Monoclinic Fr6H2BrF3 from first principles

Fr6H2BrF3 was modelled from Fr3HCl2 (P-3m1; itself a constructed crystal) by replacing Cl by F, then replacing 25% of the F by Br in an ordered pattern.

We optimised the atoms and lattice with plane-wave HSE06, keeping the symmetry. We then ran the hybrid DD-r2SCANH+SOC on the result. For comparison we relaxed it with r2SCAN and the machine-learned potential PET-MAD-S 1.6.

Computing times, on virtual CPUs of a shared AMD EPYC server
Method | k-points | One run
HSE06 | 6×6×6 | 1.7 min on 16 CPUs
r2SCAN | 6×6×6 | 3.9 min on 2 CPUs
DD-r2SCANH+SOC | 3×3×3 | 8.2 min on 12 CPUs
PET-MAD-S 1.6 | n/a | under 1 s on 1 CPU
One run is the wall time to compute the 12-atom cell from scratch, at fixed geometry with those k-points, plus any analysis of its bands, orbitals and charges, which differs between methods. One run of DD-r2SCANH+SOC leaves out the run for its permittivity.

In a related crystal, the harmonic-mean hole mass still moved on a denser k-mesh. The formation energy's elemental references include the Br2 molecule. DD-r2SCANH is a dielectric-dependent global hybrid on r2SCAN, whose share of exact exchange is 1/ε∞. By the cell's electronic permittivity in r2SCAN, 1/ε∞ is 37.7%.

The crystal is monoclinic (Cm). Its primitive cell in extended XYZ format, in Å:
12
Lattice="-4.5704 0 0 0 8.0685 -0.1331 2.2852 -3.8439 -11.4756" pbc="T T T"
H -2.285 4.13 -6.08
H 0 0.243 -5.839
Br -2.285 6.634 -2.065
F 0 2.409 -1.62
F 0 -2.493 -9.425
F -2.285 1.378 -9.578
Fr -2.285 4.323 -11.229
Fr 0 -0.063 -11.402
Fr -2.285 -1.078 -7.816
Fr 0 2.736 -7.924
Fr 0 5.566 -4.561
Fr -2.285 1.753 -3.655

Property | HSE06 | r2SCAN | DD-r2SCANH+SOC | PET-MAD-S 1.6
Band gap (eV) | 3.50 | 3.00 | 5.15 | n/a
Formation energy (eV/atom) | −1.616 | −1.755 | n/a | −1.683
Volume per atom (Å³) | 35.46 | 34.55 | n/a | 33.31
Bulk modulus (GPa) | n/a | n/a | n/a | 16
Harmonic-mean electron mass (m_e) | 0.417 | 0.418 | n/a | n/a
Harmonic-mean hole mass (m_e) | 8.12 | 8.84 | n/a | n/a

In HSE06 the gap is indirect.

At 0 K, PET-MAD-S 1.6 finds no imaginary vibration in a supercell of 24 atoms.